Relaxed structures from a DFT study of NH2 adsorbed on Ir(111) precovered with 9.7 F per nm²

They can include metastable forms and reference structures, such as a clean host or a free molecule. Learned potentials proposed many of the starting structures, and made any amorphous part.

A slab (F10H2Ir96N), relaxed in rev-vdW-DF2 with the first 64 atoms held:
109
Lattice="10.9144 0 0 -5.4572 9.4522 0 0 0 27.5" pbc="T T F"
Ir 1.364 0.788 6
Ir 4.093 0.788 6
Ir 6.822 0.788 6
Ir 9.55 0.788 6
Ir 0 3.151 6
Ir 2.729 3.151 6
Ir 5.457 3.151 6
Ir 8.186 3.151 6
Ir -1.364 5.514 6
Ir 1.364 5.514 6
Ir 4.093 5.514 6
Ir 6.822 5.514 6
Ir -2.729 7.877 6
Ir 0 7.877 6
Ir 2.729 7.877 6
Ir 5.457 7.877 6
Ir 0 0 8.228
Ir 2.729 0 8.228
Ir 5.457 0 8.228
Ir 8.186 0 8.228
Ir -1.364 2.363 8.228
Ir 1.364 2.363 8.228
Ir 4.093 2.363 8.228
Ir 6.822 2.363 8.228
Ir -2.729 4.726 8.228
Ir 0 4.726 8.228
Ir 2.729 4.726 8.228
Ir 5.457 4.726 8.228
Ir -4.093 7.089 8.228
Ir -1.364 7.089 8.228
Ir 1.364 7.089 8.228
Ir 4.093 7.089 8.228
Ir 0 1.575 10.456
Ir 2.729 1.575 10.456
Ir 5.457 1.575 10.456
Ir 8.186 1.575 10.456
Ir -1.364 3.938 10.456
Ir 1.364 3.938 10.456
Ir 4.093 3.938 10.456
Ir 6.822 3.938 10.456
Ir -2.729 6.301 10.456
Ir 0 6.301 10.456
Ir 2.729 6.301 10.456
Ir 5.457 6.301 10.456
Ir -4.093 8.665 10.456
Ir -1.364 8.665 10.456
Ir 1.364 8.665 10.456
Ir 4.093 8.665 10.456
Ir 1.364 0.788 12.684
Ir 4.093 0.788 12.684
Ir 6.822 0.788 12.684
Ir 9.55 0.788 12.684
Ir 0 3.151 12.684
Ir 2.729 3.151 12.684
Ir 5.457 3.151 12.684
Ir 8.186 3.151 12.684
Ir -1.364 5.514 12.684
Ir 1.364 5.514 12.684
Ir 4.093 5.514 12.684
Ir 6.822 5.514 12.684
Ir -2.729 7.877 12.684
Ir 0 7.877 12.684
Ir 2.729 7.877 12.684
Ir 5.457 7.877 12.684
Ir 2.73 4.735 14.845
Ir 1.375 2.347 14.888
Ir 4.099 2.341 14.887
Ir -1.368 2.374 14.915
Ir 6.833 2.352 14.894
Ir -0.024 4.741 14.919
Ir 5.477 4.736 14.892
Ir 1.339 7.107 14.923
Ir 4.11 7.1 14.922
Ir 2.734 9.439 14.945
Ir 5.466 9.428 14.928
Ir 5.456 0 14.958
Ir -2.728 4.733 14.959
Ir -4.081 7.081 14.971
Ir -1.374 7.093 14.978
Ir -2.719 9.447 14.964
Ir 0.03 1.601 17.036
Ir 1.39 3.937 17.039
Ir 4.022 3.972 16.995
Ir 2.727 6.253 17.037
Ir 2.732 1.621 17.119
Ir 5.469 1.63 17.116
Ir 8.24 1.56 17.076
Ir -1.339 3.918 17.105
Ir 6.787 3.892 17.115
Ir -2.742 6.271 17.126
Ir 0.038 6.276 17.106
Ir 5.433 6.251 17.117
Ir 4.102 8.642 17.098
Ir -4.093 8.681 17.112
Ir -1.35 8.694 17.121
Ir 1.375 8.66 17.105
N 6.043 2.81 18.737
F 8.305 1.542 19.024
F -1.297 3.88 19.024
F 5.367 6.127 19.041
F 0.1 6.245 19.017
F -2.738 6.256 19.025
F 4.111 8.619 19.004
F -4.106 8.707 19.014
F -1.337 8.7 19.021
F 1.385 8.663 19.013
F 2.782 1.751 19.053
H 6.803 2.373 19.297
H 5.325 3.232 19.337

A slab (F10H2Ir96N), relaxed in rev-vdW-DF2 with the first 64 atoms held:
109
Lattice="10.9144 0 0 -5.4572 9.4522 0 0 0 27.5" pbc="T T F"
Ir 1.364 0.788 6
Ir 4.093 0.788 6
Ir 6.822 0.788 6
Ir 9.55 0.788 6
Ir 0 3.151 6
Ir 2.729 3.151 6
Ir 5.457 3.151 6
Ir 8.186 3.151 6
Ir -1.364 5.514 6
Ir 1.364 5.514 6
Ir 4.093 5.514 6
Ir 6.822 5.514 6
Ir -2.729 7.877 6
Ir 0 7.877 6
Ir 2.729 7.877 6
Ir 5.457 7.877 6
Ir 0 0 8.228
Ir 2.729 0 8.228
Ir 5.457 0 8.228
Ir 8.186 0 8.228
Ir -1.364 2.363 8.228
Ir 1.364 2.363 8.228
Ir 4.093 2.363 8.228
Ir 6.822 2.363 8.228
Ir -2.729 4.726 8.228
Ir 0 4.726 8.228
Ir 2.729 4.726 8.228
Ir 5.457 4.726 8.228
Ir -4.093 7.089 8.228
Ir -1.364 7.089 8.228
Ir 1.364 7.089 8.228
Ir 4.093 7.089 8.228
Ir 0 1.575 10.456
Ir 2.729 1.575 10.456
Ir 5.457 1.575 10.456
Ir 8.186 1.575 10.456
Ir -1.364 3.938 10.456
Ir 1.364 3.938 10.456
Ir 4.093 3.938 10.456
Ir 6.822 3.938 10.456
Ir -2.729 6.301 10.456
Ir 0 6.301 10.456
Ir 2.729 6.301 10.456
Ir 5.457 6.301 10.456
Ir -4.093 8.665 10.456
Ir -1.364 8.665 10.456
Ir 1.364 8.665 10.456
Ir 4.093 8.665 10.456
Ir 1.364 0.788 12.684
Ir 4.093 0.788 12.684
Ir 6.822 0.788 12.684
Ir 9.55 0.788 12.684
Ir 0 3.151 12.684
Ir 2.729 3.151 12.684
Ir 5.457 3.151 12.684
Ir 8.186 3.151 12.684
Ir -1.364 5.514 12.684
Ir 1.364 5.514 12.684
Ir 4.093 5.514 12.684
Ir 6.822 5.514 12.684
Ir -2.729 7.877 12.684
Ir 0 7.877 12.684
Ir 2.729 7.877 12.684
Ir 5.457 7.877 12.684
Ir 8.186 0.002 14.844
Ir 0.032 0.01 14.915
Ir -1.336 2.382 14.925
Ir 4.076 2.355 14.918
Ir 6.823 2.381 14.884
Ir 2.733 4.716 14.948
Ir 5.463 4.714 14.932
Ir -4.082 7.078 14.948
Ir 1.365 7.059 14.919
Ir 4.101 7.075 14.861
Ir -0.019 9.43 14.891
Ir 1.37 2.359 14.966
Ir -2.721 4.729 14.957
Ir 0.014 4.725 14.967
Ir -1.359 7.074 14.969
Ir -2.724 9.436 14.962
Ir 5.514 1.536 17.035
Ir 8.164 1.535 17.038
Ir 1.408 8.687 17.044
Ir 4.046 8.719 17.001
Ir -0.024 1.556 17.107
Ir 2.757 1.552 17.109
Ir -1.365 3.921 17.108
Ir 1.394 3.946 17.117
Ir 4.126 3.875 17.078
Ir 6.825 3.903 17.106
Ir -2.752 6.295 17.11
Ir 0.063 6.316 17.118
Ir 5.402 6.327 17.107
Ir -4.128 8.645 17.102
Ir -1.315 8.669 17.114
Ir 2.786 6.368 17.156
N 4.137 6.37 18.755
F -0.089 1.517 19.018
F 2.756 1.531 19.008
F 4.149 3.791 19.021
F -1.369 3.903 19.007
F 6.81 3.854 19.025
F 1.426 3.958 19.019
F -2.755 6.3 19.011
F 0.098 6.348 19.028
F -4.223 8.597 19.018
F -1.261 8.704 19.023
H 4.131 5.488 19.304
H 4.196 7.196 19.36

A slab (F10H2Ir96N), relaxed in rev-vdW-DF2 with the first 64 atoms held:
109
Lattice="10.9144 0 0 -5.4572 9.4522 0 0 0 27.5" pbc="T T F"
Ir 1.364 0.788 6
Ir 4.093 0.788 6
Ir 6.822 0.788 6
Ir 9.55 0.788 6
Ir 0 3.151 6
Ir 2.729 3.151 6
Ir 5.457 3.151 6
Ir 8.186 3.151 6
Ir -1.364 5.514 6
Ir 1.364 5.514 6
Ir 4.093 5.514 6
Ir 6.822 5.514 6
Ir -2.729 7.877 6
Ir 0 7.877 6
Ir 2.729 7.877 6
Ir 5.457 7.877 6
Ir 0 0 8.228
Ir 2.729 0 8.228
Ir 5.457 0 8.228
Ir 8.186 0 8.228
Ir -1.364 2.363 8.228
Ir 1.364 2.363 8.228
Ir 4.093 2.363 8.228
Ir 6.822 2.363 8.228
Ir -2.729 4.726 8.228
Ir 0 4.726 8.228
Ir 2.729 4.726 8.228
Ir 5.457 4.726 8.228
Ir -4.093 7.089 8.228
Ir -1.364 7.089 8.228
Ir 1.364 7.089 8.228
Ir 4.093 7.089 8.228
Ir 0 1.575 10.456
Ir 2.729 1.575 10.456
Ir 5.457 1.575 10.456
Ir 8.186 1.575 10.456
Ir -1.364 3.938 10.456
Ir 1.364 3.938 10.456
Ir 4.093 3.938 10.456
Ir 6.822 3.938 10.456
Ir -2.729 6.301 10.456
Ir 0 6.301 10.456
Ir 2.729 6.301 10.456
Ir 5.457 6.301 10.456
Ir -4.093 8.665 10.456
Ir -1.364 8.665 10.456
Ir 1.364 8.665 10.456
Ir 4.093 8.665 10.456
Ir 1.364 0.788 12.684
Ir 4.093 0.788 12.684
Ir 6.822 0.788 12.684
Ir 9.55 0.788 12.684
Ir 0 3.151 12.684
Ir 2.729 3.151 12.684
Ir 5.457 3.151 12.684
Ir 8.186 3.151 12.684
Ir -1.364 5.514 12.684
Ir 1.364 5.514 12.684
Ir 4.093 5.514 12.684
Ir 6.822 5.514 12.684
Ir -2.729 7.877 12.684
Ir 0 7.877 12.684
Ir 2.729 7.877 12.684
Ir 5.457 7.877 12.684
Ir 0.026 0.001 14.892
Ir -1.355 2.378 14.896
Ir 4.085 2.361 14.94
Ir 6.842 2.354 14.889
Ir -2.712 4.745 14.919
Ir 5.452 4.718 14.927
Ir 1.368 7.06 14.929
Ir 4.096 7.058 14.911
Ir -0.014 9.435 14.889
Ir 2.736 9.45 14.858
Ir 1.373 2.357 14.957
Ir 0.014 4.721 14.959
Ir 2.732 4.71 14.967
Ir -4.086 7.086 14.95
Ir -1.359 7.09 14.956
Ir -2.727 9.449 14.957
Ir 6.836 3.886 17.048
Ir 4.067 8.634 16.993
Ir 1.402 8.702 17.04
Ir -0.058 1.567 17.105
Ir 2.737 1.565 17.11
Ir 5.548 1.559 17.051
Ir 1.366 3.917 17.115
Ir 4.142 3.903 17.114
Ir -1.388 3.963 17.086
Ir -2.739 6.3 17.098
Ir 0.027 6.321 17.109
Ir 2.738 6.324 17.108
Ir 5.459 6.285 17.094
Ir -4.131 8.682 17.101
Ir -1.323 8.689 17.102
Ir 8.206 1.551 17.201
N 9.604 1.448 18.758
F 2.755 1.565 19.016
F 1.351 3.897 19.018
F 4.193 3.879 19.023
F -1.421 4.006 19.039
F -2.752 6.305 18.999
F 5.462 6.285 19.004
F 0.041 6.352 19.008
F 2.754 6.402 19.021
F -4.251 8.729 19.017
F -1.258 8.732 19.012
H -1.306 2.325 19.317
H 9.665 0.613 19.353

A slab (F10H2Ir96N), relaxed in rev-vdW-DF2 with the first 64 atoms held:
109
Lattice="10.9144 0 0 -5.4572 9.4522 0 0 0 27.5" pbc="T T F"
Ir 1.364 0.788 6
Ir 4.093 0.788 6
Ir 6.822 0.788 6
Ir 9.55 0.788 6
Ir 0 3.151 6
Ir 2.729 3.151 6
Ir 5.457 3.151 6
Ir 8.186 3.151 6
Ir -1.364 5.514 6
Ir 1.364 5.514 6
Ir 4.093 5.514 6
Ir 6.822 5.514 6
Ir -2.729 7.877 6
Ir 0 7.877 6
Ir 2.729 7.877 6
Ir 5.457 7.877 6
Ir 0 0 8.228
Ir 2.729 0 8.228
Ir 5.457 0 8.228
Ir 8.186 0 8.228
Ir -1.364 2.363 8.228
Ir 1.364 2.363 8.228
Ir 4.093 2.363 8.228
Ir 6.822 2.363 8.228
Ir -2.729 4.726 8.228
Ir 0 4.726 8.228
Ir 2.729 4.726 8.228
Ir 5.457 4.726 8.228
Ir -4.093 7.089 8.228
Ir -1.364 7.089 8.228
Ir 1.364 7.089 8.228
Ir 4.093 7.089 8.228
Ir 0 1.575 10.456
Ir 2.729 1.575 10.456
Ir 5.457 1.575 10.456
Ir 8.186 1.575 10.456
Ir -1.364 3.938 10.456
Ir 1.364 3.938 10.456
Ir 4.093 3.938 10.456
Ir 6.822 3.938 10.456
Ir -2.729 6.301 10.456
Ir 0 6.301 10.456
Ir 2.729 6.301 10.456
Ir 5.457 6.301 10.456
Ir -4.093 8.665 10.456
Ir -1.364 8.665 10.456
Ir 1.364 8.665 10.456
Ir 4.093 8.665 10.456
Ir 1.364 0.788 12.684
Ir 4.093 0.788 12.684
Ir 6.822 0.788 12.684
Ir 9.55 0.788 12.684
Ir 0 3.151 12.684
Ir 2.729 3.151 12.684
Ir 5.457 3.151 12.684
Ir 8.186 3.151 12.684
Ir -1.364 5.514 12.684
Ir 1.364 5.514 12.684
Ir 4.093 5.514 12.684
Ir 6.822 5.514 12.684
Ir -2.729 7.877 12.684
Ir 0 7.877 12.684
Ir 2.729 7.877 12.684
Ir 5.457 7.877 12.684
Ir 0.033 0.013 14.919
Ir 8.188 0.017 14.871
Ir 4.077 2.355 14.911
Ir 6.836 2.355 14.886
Ir -2.702 4.737 14.927
Ir 2.73 4.716 14.945
Ir 5.452 4.72 14.898
Ir -4.083 7.081 14.944
Ir 1.366 7.061 14.918
Ir 4.095 7.086 14.86
Ir -0.018 9.427 14.89
Ir -1.351 2.369 14.951
Ir 1.367 2.363 14.966
Ir 0.017 4.72 14.968
Ir -1.359 7.078 14.97
Ir -2.723 9.436 14.961
Ir 5.499 1.555 17.034
Ir 6.809 3.926 17.041
Ir 1.4 8.673 17.034
Ir 4.064 8.699 17
Ir -0.006 1.559 17.108
Ir 2.761 1.558 17.107
Ir 8.156 1.562 17.103
Ir -1.379 3.937 17.107
Ir 4.149 3.877 17.076
Ir 1.401 3.951 17.118
Ir -2.763 6.281 17.112
Ir 0.061 6.314 17.122
Ir 5.414 6.299 17.114
Ir -4.122 8.64 17.104
Ir -1.317 8.669 17.112
Ir 2.788 6.363 17.151
N 4.133 6.364 18.753
F -0.027 1.534 19.009
F 2.77 1.542 19.007
F 8.075 1.503 19.038
F 4.262 3.786 19.036
F -1.399 3.933 19.009
F 1.442 3.965 19.02
F -2.789 6.256 19.022
F 0.097 6.349 19.032
F -4.219 8.592 19.019
F -1.261 8.706 19.021
H 4.12 5.484 19.304
H 4.195 7.191 19.358
